Relaxed surfaces of OsIr2Rh2 (I4/mmm)

Miller indices refer to the conventional cell with roughly a = 2.7 Å, c = 19.1 Å. A slab's termination, or an adsorbate's site, needn't be the most stable one. Unless it was free, the lattice is the bulk crystal's, which may come from another functional.

A (105) slab (8 Ir, 4 Os and 8 Rh atoms), relaxed in RPBE:
20
Lattice="2.7361 0 0 -1.368 11.8446 0 0 0 21.1181" pbc="T T F"
Rh 1.368 2.383 7.246
Rh 1.368 11.812 7.245
Ir 0 4.788 7.25
Os 1.368 7.102 7.305
Ir 0 9.431 7.27
Rh 1.368 0.792 9.43
Os 1.368 5.522 9.418
Ir -0.001 7.865 9.447
Ir 0 3.191 9.485
Rh 1.368 10.264 9.46
Ir 0 6.278 11.633
Ir 0.001 1.604 11.672
Os 1.368 3.947 11.7
Rh 1.368 8.676 11.688
Rh 0 11.05 11.658
Ir 0 0.037 13.848
Os 1.368 2.367 13.813
Ir 0 4.681 13.868
Rh 1.368 7.086 13.872
Rh 0 9.502 13.873

A (105) slab with N added as an adsorbate (16 Ir, 1 N, 8 Os and 16 Rh atoms), relaxed in RPBE with the first 20 atoms held:
41
Lattice="5.4721 0 0 -1.368 11.8446 0 0 0 21.1181" pbc="T T F"
Rh 1.368 2.383 5.996
Rh 4.104 2.383 5.996
Ir 0 4.788 6
Ir 2.736 4.788 6
Ir 0 9.431 6.02
Ir 2.736 9.431 6.02
Rh 1.368 11.812 5.995
Rh 4.104 11.812 5.995
Os 1.368 7.102 6.055
Os 4.104 7.102 6.055
Rh 1.368 0.792 8.18
Rh 4.104 0.792 8.18
Ir 0 3.191 8.235
Ir 2.736 3.191 8.235
Os 1.368 5.522 8.168
Os 4.104 5.522 8.168
Ir -0.001 7.865 8.197
Ir 2.736 7.865 8.197
Rh 1.368 10.264 8.21
Rh 4.104 10.264 8.21
Ir 0.002 1.6 10.387
Ir 0.001 6.278 10.376
Ir 2.737 6.277 10.382
Rh 1.369 8.672 10.427
Rh 4.104 8.671 10.424
Rh -0.005 11.064 10.399
Rh 2.743 11.06 10.401
Ir 2.737 1.605 10.467
Os 1.352 3.929 10.456
Os 4.123 3.931 10.455
Os 1.427 2.407 12.626
Os 4.045 2.411 12.626
Ir 2.736 4.688 12.617
Ir 0 4.763 12.601
Rh 1.371 7.088 12.61
Rh 4.101 7.09 12.614
Rh -0.003 9.491 12.614
Rh 2.737 9.49 12.615
Ir 1.368 11.802 12.569
Ir 4.103 11.779 12.663
N -0.002 1.627 13.713

A (105) slab with N added as an adsorbate (16 Ir, 1 N, 8 Os and 16 Rh atoms), relaxed in RPBE with the first 20 atoms held:
41
Lattice="5.4721 0 0 -1.368 11.8446 0 0 0 21.1181" pbc="T T F"
Rh 1.368 2.383 5.996
Rh 4.104 2.383 5.996
Ir 0 4.788 6
Ir 2.736 4.788 6
Ir 0 9.431 6.02
Ir 2.736 9.431 6.02
Rh 1.368 11.812 5.995
Rh 4.104 11.812 5.995
Os 1.368 7.102 6.055
Os 4.104 7.102 6.055
Rh 1.368 0.792 8.18
Rh 4.104 0.792 8.18
Ir 0 3.191 8.235
Ir 2.736 3.191 8.235
Os 1.368 5.522 8.168
Os 4.104 5.522 8.168
Ir -0.001 7.865 8.197
Ir 2.736 7.865 8.197
Rh 1.368 10.264 8.21
Rh 4.104 10.264 8.21
Ir -0.001 1.603 10.413
Ir 2.739 1.599 10.424
Os 1.368 3.941 10.446
Os 4.107 3.94 10.441
Ir 0 6.283 10.382
Ir 2.738 6.281 10.382
Rh 4.104 8.675 10.391
Rh -0.002 11.036 10.425
Rh 2.739 11.033 10.429
Rh 1.366 8.662 10.459
Ir 2.735 0.048 12.618
Ir 0 0.093 12.595
Os 1.372 2.363 12.557
Os 4.102 2.368 12.56
Ir 0.003 4.666 12.619
Ir 2.735 4.671 12.619
Rh 1.37 7.02 12.614
Rh 4.104 7.025 12.704
Rh 0.026 9.523 12.725
Rh 2.711 9.523 12.726
N 4.106 8.648 13.69

A (105) slab with O added as an adsorbate (16 Ir, 1 O, 8 Os and 16 Rh atoms), relaxed in RPBE with the first 20 atoms held:
41
Lattice="5.4721 0 0 -1.368 11.8446 0 0 0 21.1181" pbc="T T F"
Rh 1.368 2.383 5.996
Rh 4.104 2.383 5.996
Ir 0 4.788 6
Ir 2.736 4.788 6
Ir 0 9.431 6.02
Ir 2.736 9.431 6.02
Rh 1.368 11.812 5.995
Rh 4.104 11.812 5.995
Os 1.368 7.102 6.055
Os 4.104 7.102 6.055
Rh 1.368 0.792 8.18
Rh 4.104 0.792 8.18
Ir 0 3.191 8.235
Ir 2.736 3.191 8.235
Os 1.368 5.522 8.168
Os 4.104 5.522 8.168
Ir -0.001 7.865 8.197
Ir 2.736 7.865 8.197
Rh 1.368 10.264 8.21
Rh 4.104 10.264 8.21
Ir 0.002 1.599 10.399
Ir 0.001 6.277 10.375
Ir 2.737 6.277 10.383
Rh 1.369 8.675 10.427
Rh 4.103 8.673 10.424
Rh -0.005 11.058 10.401
Rh 2.744 11.06 10.403
Ir 2.736 1.609 10.461
Os 1.349 3.931 10.456
Os 4.125 3.933 10.453
Os 1.445 2.408 12.627
Os 4.023 2.411 12.627
Ir -0.001 4.745 12.602
Ir 2.737 4.7 12.606
Rh 1.37 7.096 12.608
Rh 4.1 7.09 12.614
Rh -0.008 9.5 12.61
Rh 2.741 9.498 12.61
Ir 1.367 11.816 12.572
Ir 4.105 11.825 12.643
O -0.003 1.701 13.863

A (105) slab with O added as an adsorbate (16 Ir, 1 O, 8 Os and 16 Rh atoms), relaxed in RPBE with the first 20 atoms held:
41
Lattice="5.4721 0 0 -1.368 11.8446 0 0 0 21.1181" pbc="T T F"
Rh 1.368 2.383 5.996
Rh 4.104 2.383 5.996
Ir 0 4.788 6
Ir 2.736 4.788 6
Ir 0 9.431 6.02
Ir 2.736 9.431 6.02
Rh 1.368 11.812 5.995
Rh 4.104 11.812 5.995
Os 1.368 7.102 6.055
Os 4.104 7.102 6.055
Rh 1.368 0.792 8.18
Rh 4.104 0.792 8.18
Ir 0 3.191 8.235
Ir 2.736 3.191 8.235
Os 1.368 5.522 8.168
Os 4.104 5.522 8.168
Ir -0.001 7.865 8.197
Ir 2.736 7.865 8.197
Rh 1.368 10.264 8.21
Rh 4.104 10.264 8.21
Ir 0.002 1.609 10.425
Ir 2.737 1.6 10.404
Os 1.371 3.932 10.443
Os 4.104 3.931 10.442
Ir 0.001 6.262 10.405
Ir 2.739 6.277 10.381
Rh 1.367 8.672 10.425
Rh 4.106 8.675 10.429
Rh -0.002 11.056 10.404
Rh 2.739 11.059 10.406
Ir 2.732 0.056 12.575
Os 1.428 2.376 12.632
Os 4.046 2.375 12.631
Ir 0 4.701 12.628
Ir 2.739 4.754 12.607
Rh 1.369 7.097 12.611
Rh 4.105 7.098 12.609
Rh 0.006 9.513 12.618
Rh 2.73 9.502 12.615
Ir 4.104 11.837 12.576
O 0.002 3.028 13.963

A (105) slab with O added as an adsorbate (16 Ir, 1 O, 8 Os and 16 Rh atoms), relaxed in RPBE with the first 20 atoms held:
41
Lattice="5.4721 0 0 -1.368 11.8446 0 0 0 21.1181" pbc="T T F"
Rh 1.368 2.383 5.996
Rh 4.104 2.383 5.996
Ir 0 4.788 6
Ir 2.736 4.788 6
Ir 0 9.431 6.02
Ir 2.736 9.431 6.02
Rh 1.368 11.812 5.995
Rh 4.104 11.812 5.995
Os 1.368 7.102 6.055
Os 4.104 7.102 6.055
Rh 1.368 0.792 8.18
Rh 4.104 0.792 8.18
Ir 0 3.191 8.235
Ir 2.736 3.191 8.235
Os 1.368 5.522 8.168
Os 4.104 5.522 8.168
Ir -0.001 7.865 8.197
Ir 2.736 7.865 8.197
Rh 1.368 10.264 8.21
Rh 4.104 10.264 8.21
Ir 0.023 1.621 10.428
Ir 2.718 1.621 10.425
Os 4.11 3.93 10.445
Os 1.368 3.956 10.388
Ir 0.001 6.285 10.378
Ir 2.735 6.285 10.382
Rh 1.366 8.675 10.428
Rh 4.104 8.683 10.432
Rh -0.003 11.073 10.406
Rh 2.736 11.072 10.406
Ir 0.014 0.045 12.584
Ir 2.716 0.046 12.588
Os 4.089 2.38 12.559
Ir 0.005 4.661 12.603
Ir 2.728 4.666 12.602
Rh 4.106 7.043 12.603
Rh 1.366 7.09 12.609
Rh 0.002 9.493 12.609
Rh 2.73 9.536 12.608
Os 1.386 2.352 13.187
O 1.339 2.334 14.887
